Relaxed surfaces of BaPtAs2 (Cmcm)

Miller indices refer to the conventional cell with roughly a = 4.7 Å, b = 17.1 Å, c = 4.6 Å. A slab's termination, or an adsorbate's site, needn't be the most stable one. Unless it was free, the lattice is the bulk crystal's, which may come from another functional.

A (010) slab (16 As, 8 Ba and 8 Pt atoms), relaxed in r2SCAN with the first 16 atoms held:
32
Lattice="6.615 0 0 0.0873 6.6144 0 0 0 32.9918" pbc="T T F"
As 2.492 0.827 12.873
As 5.799 0.827 12.857
As 2.535 4.134 12.857
As 5.843 4.134 12.873
Pt 0.86 2.48 13.92
Pt 4.211 5.788 13.92
Ba 4.167 2.48 15.36
Ba 0.903 5.788 15.36
As 0.86 2.48 16.496
As 4.211 5.788 16.496
As 2.492 0.827 17.83
As 5.843 4.134 17.83
Ba 5.799 0.827 18.965
Ba 2.535 4.134 18.965
Pt 2.492 0.827 20.406
Pt 5.843 4.134 20.406
As 5.799 0.827 8.089
As 4.363 2.282 9.32
As 0.707 5.986 9.32
Ba 0.968 2.587 10.273
Ba 4.103 5.681 10.273
Pt 4.206 2.441 11.792
Pt 0.864 5.827 11.792
As 0.839 2.461 21.477
As 4.195 2.453 21.467
As 0.876 5.815 21.467
As 4.231 5.807 21.477
Pt 2.535 4.134 22.385
Pt 5.799 0.827 22.491
Ba 2.492 0.827 24.023
Ba 5.843 4.134 24.023
As 5.799 0.827 24.99

A (010) slab (8 As, 4 Ba and 4 Pt atoms), relaxed in r2SCAN:
16
Lattice="4.6466 0 0 0 4.7083 0 0 0 31.6581" pbc="T T F"
As 1.162 0 8.073
Ba 3.485 2.354 8.776
Pt 1.162 0 10.476
As 3.485 0 11.531
As 1.162 2.354 11.551
Pt 3.485 2.354 12.565
Ba 1.162 0 14.064
As 3.485 2.354 15.129
As 1.162 2.354 16.529
Ba 3.485 0 17.594
Pt 1.162 2.354 19.093
As 1.162 0 20.127
As 3.485 2.354 20.107
Pt 3.485 0 21.182
Ba 1.162 2.354 22.882
As 3.485 0 23.585

A (001) slab (12 As, 6 Ba and 6 Pt atoms), relaxed in r2SCAN:
24
Lattice="4.7083 0 0 2.3541 8.5959 0 0 0 27.4164" pbc="T T F"
Ba 4.708 2.094 7.831
As 2.354 4.639 7.867
As 4.708 8.142 7.987
Pt 4.708 5.632 8.166
As 2.354 0.89 10.023
Pt 2.354 3.443 10.139
As 4.708 4.36 10.258
Ba 2.354 6.994 10.282
Ba 4.708 1.826 12.489
As 2.354 4.361 12.545
Pt 4.708 5.382 12.578
As 4.708 7.937 12.663
As 2.354 0.659 14.753
Pt 2.354 3.214 14.838
As 4.708 4.235 14.871
Ba 2.354 6.77 14.927
Ba 4.708 1.602 17.135
As 2.354 4.236 17.159
Pt 4.708 5.153 17.277
As 4.708 7.706 17.394
Pt 2.354 2.964 19.25
As 2.354 0.454 19.429
As 4.708 3.957 19.549
Ba 2.354 6.502 19.585

A (131) slab (16 As, 8 Ba and 8 Pt atoms), relaxed in r2SCAN with the first 14 atoms held:
32
Lattice="6.615 0 0 1.5883 9.9247 0 0 0 26.2033" pbc="T T F"
As 4.167 6.783 11.287
Ba 5.843 3.817 11.485
As 0.903 0.837 11.673
As 4.211 0.823 11.665
Ba 7.475 7.767 11.854
As 2.535 4.801 12.052
Pt 4.167 9.014 12.574
Pt 5.886 0.917 13.629
As 0.903 5.13 14.151
Ba 2.579 2.164 14.349
As 2.535 9.094 14.53
As 5.843 9.108 14.538
Ba 4.211 6.113 14.719
As 5.886 3.148 14.917
Pt 5.82 4.302 8.516
Ba 2.448 5.339 8.617
As 7.44 8.362 8.606
As 4.257 2.391 8.687
As 0.791 2.402 8.771
As 5.672 6.668 8.824
Ba 4.109 9.482 8.913
Pt 5.849 0.711 9.714
Pt 2.563 2.52 10.657
Pt 7.49 7.41 15.546
Pt 4.204 9.22 16.489
Ba 5.945 0.448 17.291
As 4.381 3.263 17.379
As 2.647 7.529 17.433
As 5.796 7.54 17.516
As 2.614 1.569 17.597
Ba 0.99 4.592 17.586
Pt 4.233 5.629 17.687

A (061) slab (20 As, 10 Ba and 10 Pt atoms), relaxed in r2SCAN:
40
Lattice="4.7083 0 0 2.3541 16.3769 0 0 0 26.7886" pbc="T T F"
As 4.708 5.825 7.839
Ba 2.354 0.381 8.317
Pt 4.708 3.382 8.366
As 2.354 11.786 8.537
Ba 4.708 9.13 8.576
As 2.354 14.238 8.604
Pt 2.354 6.245 8.784
As 2.354 3.76 8.901
As 4.708 1.798 10.335
As 2.354 7.996 10.522
Ba 4.708 13.008 10.64
Pt 2.354 15.66 10.711
As 2.354 10.566 10.785
Pt 2.354 2.457 11.125
Ba 4.708 5.215 11.231
As 4.708 16.306 11.628
As 2.354 14.262 12.833
Ba 4.708 8.903 13.033
Pt 2.354 11.733 13.066
As 2.354 3.847 13.283
As 2.354 6.29 13.505
Pt 4.708 14.782 13.722
Ba 4.708 1.234 13.756
As 4.708 12.252 13.955
As 2.354 10.208 15.16
Ba 4.708 4.922 15.558
Pt 2.354 7.681 15.664
As 4.708 15.948 16.004
Pt 4.708 10.854 16.077
Ba 2.354 13.507 16.148
As 2.354 2.141 16.267
As 4.708 8.34 16.453
As 2.354 6.377 17.888
Pt 2.354 3.892 18.005
Ba 4.708 1.008 18.213
As 4.708 12.276 18.185
As 4.708 14.728 18.252
Pt 4.708 6.755 18.423
Ba 2.354 9.756 18.471
As 4.708 4.312 18.95

A (010) slab (24 As, 12 Ba and 12 Pt atoms), relaxed in r2SCAN:
48
Lattice="6.615 0 0 -3.1766 9.9216 0 0 0 34.3256" pbc="T T F"
As 5.747 0.885 8.073
As 4.346 2.416 9.289
As -2.641 9.271 9.282
Ba 0.925 2.529 10.362
Ba 4.155 5.845 10.409
Ba 0.772 9.166 10.358
Pt 4.165 2.512 11.783
Pt -2.471 9.183 11.776
Pt 0.849 5.845 11.98
As -0.841 7.541 12.841
As 2.435 0.886 12.893
As 5.747 0.882 12.875
As 2.537 4.15 12.851
As -0.829 4.179 12.863
As 2.521 7.517 12.858
Pt 0.8 2.541 13.919
Pt 4.155 5.854 13.893
Pt 0.891 9.148 13.919
Ba 4.122 2.541 15.377
Ba 0.851 5.831 15.397
Ba -2.404 9.137 15.377
As 0.822 2.52 16.49
As 4.153 5.847 16.478
As 0.903 9.131 16.481
As 2.535 0.791 17.844
As -0.714 4.075 17.847
As 2.616 7.402 17.836
Ba 5.843 0.785 18.948
Ba 2.587 4.09 18.928
Ba -0.683 7.381 18.949
Pt 2.548 0.774 20.407
Pt -0.717 4.068 20.433
Pt 2.638 7.38 20.407
As 1.003 9.035 21.433
As 0.917 2.404 21.467
As 4.279 2.381 21.485
As 4.268 5.743 21.463
As 0.901 5.772 21.474
As -2.308 9.039 21.451
Pt 2.59 4.076 22.345
Pt -0.727 7.41 22.543
Pt 5.91 0.739 22.55
Ba -0.717 4.077 23.917
Ba 2.667 0.756 23.967
Ba 2.514 7.393 23.964
As 6.08 0.651 25.044
As -0.907 7.506 25.037
As -2.308 9.037 26.253
